Relaxed surfaces of Sc4Sb3Se (Cmmm)

Miller indices refer to the conventional cell with roughly a = 8.2 Å, b = 11.6 Å, c = 4.1 Å. A slab's termination, or an adsorbate's site, needn't be the most stable one. Unless it was free, the lattice is the bulk crystal's, which may come from another functional.

A (010) slab with O added as an adsorbate (OSb12Sc16Se4), relaxed in RPBE with the first 16 atoms held:
33
Lattice="8.2765 0 0 0 8.2848 0 0 0 23.7123" pbc="T T F"
Sb 0 2.093 6.094
Sb 4.138 2.093 6.094
Sb 0 6.192 6.094
Sb 4.138 6.192 6.094
Sc 2.069 0 6.351
Sc 6.207 0 6.351
Sc 2.069 4.142 6.484
Sc 6.207 4.142 6.484
Sb 2.069 0 9.168
Sb 6.207 0 9.168
Sc 0 2.118 9.168
Sc 4.138 2.118 9.168
Se 2.069 4.142 9.168
Se 6.207 4.142 9.168
Sc 0 6.167 9.168
Sc 4.138 6.167 9.168
Sb 0 2.11 12.008
Sb 0.001 6.173 12.009
Sc 2.072 -0.001 12.124
Sc 6.206 8.283 12.126
Sb 4.139 2.066 12.191
Sc 2.106 4.141 12.192
Sc 6.172 4.141 12.189
Sb 4.139 6.216 12.187
Sc 0 2.206 14.834
Sc 0 6.068 14.835
Se 1.721 8.281 14.783
Se 6.555 8.279 14.796
Sc 4.136 1.579 15.303
Sb 2.176 4.137 15.298
Sb 6.099 4.137 15.295
Sc 4.135 6.673 15.298
O 4.134 8.265 16.382
